Relaxed structures from a DFT study of Mg on In's site at the coherent twin boundary on (111) in InAs (F-43m)

They can include metastable forms and reference structures, such as a clean host or a free molecule. Learned potentials proposed many of the starting structures, and made any amorphous part.

A guest at one site (As120In119Mg, charge -1), relaxed in r2SCAN:
240
Lattice="12.9594 -7.4821 0 0 14.9643 0 0 0 35.287" pbc="T T T"
As 6.481 -3.741 2.632
As 10.809 -3.747 2.626
As 0 0.001 2.59
As 4.309 -0.004 2.625
As 8.64 0.001 2.636
As 2.151 3.734 2.626
As 6.479 3.741 2.632
As 10.801 3.753 2.626
As 0.001 7.484 2.632
As 4.32 7.483 2.636
As 8.65 7.478 2.626
As 2.159 11.236 2.625
In 8.648 -4.991 3.499
In 10.802 -1.257 3.501
In 2.124 -1.225 3.508
In 6.47 -1.242 3.5
In 0.001 2.453 3.509
In 4.313 2.49 3.499
In 8.649 2.502 3.501
In 2.159 6.225 3.5
In 6.49 6.24 3.501
In 10.836 6.257 3.508
In 0.001 9.986 3.498
In 4.312 9.984 3.5
As 8.642 -4.988 6.153
As 2.166 -1.249 6.16
As 6.481 -1.247 6.153
As 10.801 -1.245 6.154
As 0.001 2.501 6.161
As 4.318 2.493 6.152
As 8.639 2.495 6.154
As 2.16 6.237 6.153
As 6.48 6.235 6.154
As 10.795 6.233 6.161
As 0.001 9.979 6.152
As 4.322 9.978 6.153
In 10.804 -6.236 7.038
In 4.322 -2.494 7.041
In 8.642 -2.494 7.035
In 2.158 1.246 7.038
In 6.479 1.248 7.035
In 10.801 1.25 7.035
In 0.001 4.991 7.041
In 4.319 4.988 7.035
In 8.639 4.988 7.042
In 2.161 8.732 7.034
In 6.482 8.73 7.035
In 0.001 12.475 7.038
As 10.799 -6.234 9.699
As 4.322 -2.495 9.701
As 8.641 -2.494 9.696
As 2.161 1.248 9.699
As 6.48 1.247 9.696
As 10.8 1.248 9.696
As 0 4.991 9.701
As 4.32 4.988 9.696
As 8.638 4.988 9.701
As 2.16 8.73 9.696
As 6.48 8.729 9.696
As 0 12.47 9.699
In 8.639 -4.988 10.577
In 2.16 -1.247 10.576
In 6.481 -1.247 10.577
In 10.799 -1.246 10.577
In 0 2.495 10.576
In 4.32 2.494 10.577
In 8.639 2.493 10.577
In 2.161 6.237 10.577
In 6.478 6.236 10.577
In 10.8 6.235 10.576
In 0 9.976 10.576
In 4.32 9.975 10.577
As 8.64 -4.988 13.225
As 2.16 -1.247 13.225
As 6.481 -1.246 13.225
As 10.799 -1.246 13.225
As 0.001 2.495 13.225
As 4.321 2.495 13.225
As 8.64 2.494 13.225
As 2.161 6.236 13.225
As 6.48 6.236 13.225
As 10.8 6.235 13.225
As 0 9.976 13.225
As 4.32 9.976 13.225
In 6.48 -3.741 14.106
In 10.8 -3.741 14.106
In 0 0 14.106
In 4.32 0 14.105
In 8.64 0 14.108
In 2.16 3.742 14.106
In 6.48 3.741 14.106
In 10.8 3.741 14.106
In 0 7.482 14.106
In 4.32 7.482 14.108
In 8.64 7.482 14.106
In 2.16 11.223 14.105
As 6.48 -3.741 16.753
As 10.8 -3.741 16.753
As 0 0 16.753
As 4.32 0 16.753
As 8.64 0 16.755
As 2.16 3.741 16.753
As 6.48 3.741 16.753
As 10.8 3.741 16.753
As 0 7.482 16.753
As 4.32 7.482 16.755
As 8.64 7.482 16.753
As 2.16 11.223 16.753
In 10.799 -6.235 17.637
In 4.32 -2.494 17.637
In 8.639 -2.495 17.637
In 2.16 1.247 17.636
In 6.479 1.247 17.637
In 10.8 1.247 17.637
In 0 4.988 17.637
In 4.32 4.988 17.637
In 8.64 4.988 17.637
In 2.159 8.729 17.637
In 6.48 8.729 17.637
In 0 12.47 17.636
As 10.799 -6.235 20.282
As 4.32 -2.494 20.282
As 8.639 -2.495 20.282
As 2.16 1.247 20.281
As 6.479 1.247 20.282
As 10.8 1.247 20.282
As 0 4.988 20.282
As 4.32 4.987 20.282
As 8.64 4.988 20.282
As 2.159 8.729 20.282
As 6.48 8.729 20.282
As 0 12.47 20.281
In 8.639 -4.989 21.168
In 2.159 -1.247 21.166
In 6.479 -1.247 21.167
In 10.799 -1.248 21.167
In 0 2.493 21.167
In 4.319 2.493 21.168
In 8.64 2.493 21.167
In 2.16 6.234 21.167
In 6.479 6.235 21.167
In 10.8 6.235 21.167
In 0 9.976 21.168
In 4.319 9.975 21.166
As 8.639 -4.989 23.81
As 2.159 -1.247 23.808
As 6.479 -1.247 23.808
As 10.799 -1.249 23.808
As 0 2.492 23.808
As 4.32 2.493 23.81
As 8.64 2.493 23.808
As 2.16 6.234 23.808
As 6.48 6.235 23.808
As 10.8 6.235 23.808
As 0 9.975 23.809
As 4.319 9.975 23.808
In 6.478 -3.741 24.7
In 10.8 -3.743 24.702
In 0 -0.001 24.704
In 4.318 -0.002 24.702
In 8.639 -0.001 24.702
In 2.159 3.74 24.702
In 6.48 3.741 24.7
In 10.799 3.741 24.702
In -0.001 7.48 24.7
In 4.319 7.481 24.702
In 8.64 7.48 24.702
In 2.159 11.223 24.701
As 6.476 -3.74 27.348
As 6.483 3.742 27.349
As 0 7.477 27.348
As 10.801 -3.744 27.351
As 0 -0.001 27.353
As 4.317 -0.001 27.351
As 8.64 -0.001 27.352
As 2.158 3.738 27.351
As 10.801 3.743 27.351
As 4.32 7.481 27.352
As 8.642 7.481 27.351
As 2.159 11.225 27.35
In 8.637 -4.987 28.234
In 10.8 -1.251 28.239
In 2.158 -1.246 28.249
In 6.478 -1.246 28.238
In 0 2.491 28.25
In 4.323 2.495 28.234
In 8.643 2.495 28.238
In 2.161 6.231 28.238
In 6.483 6.236 28.239
In 10.802 6.236 28.249
In 0.001 9.972 28.233
In 4.317 9.977 28.238
As 8.637 -4.987 30.869
As 10.8 -1.253 30.878
As 2.149 -1.241 30.884
As 6.474 -1.245 30.877
As -0.001 2.481 30.884
As 4.322 2.495 30.869
As 8.644 2.497 30.878
As 2.159 6.229 30.877
As 6.485 6.237 30.878
As 10.81 6.241 30.884
As 0 9.973 30.869
As 4.315 9.979 30.877
In 10.786 -6.228 31.796
In 4.308 -2.488 31.765
In 8.634 -2.495 31.758
In 10.803 1.243 31.758
In 2.173 1.254 31.796
In 6.482 1.252 31.759
In 0 4.974 31.766
In 4.325 4.987 31.758
In 8.652 4.995 31.766
In 2.157 8.724 31.758
In 6.478 8.734 31.758
In 0 12.455 31.796
As 10.837 -6.257 34.413
As 4.307 -2.486 34.406
As 8.635 -2.49 34.401
As 2.122 1.225 34.413
As 6.485 1.25 34.401
As 10.8 1.242 34.401
As 0 4.972 34.407
As 4.324 4.991 34.401
As 8.653 4.996 34.407
As 2.161 8.723 34.401
As 6.474 8.732 34.401
As 0 12.514 34.413
In 10.786 -3.777 35.254
In 6.468 -3.734 35.269
Mg 0.001 0 35.277
In 4.295 0.031 35.254
In 8.641 0.001 35.275
In 2.174 3.704 35.255
In 6.492 3.748 35.269
In 10.839 3.748 35.254
In 0.001 7.468 35.268
In 4.32 7.482 35.274
In 8.664 7.513 35.254
In 2.122 11.23 35.254
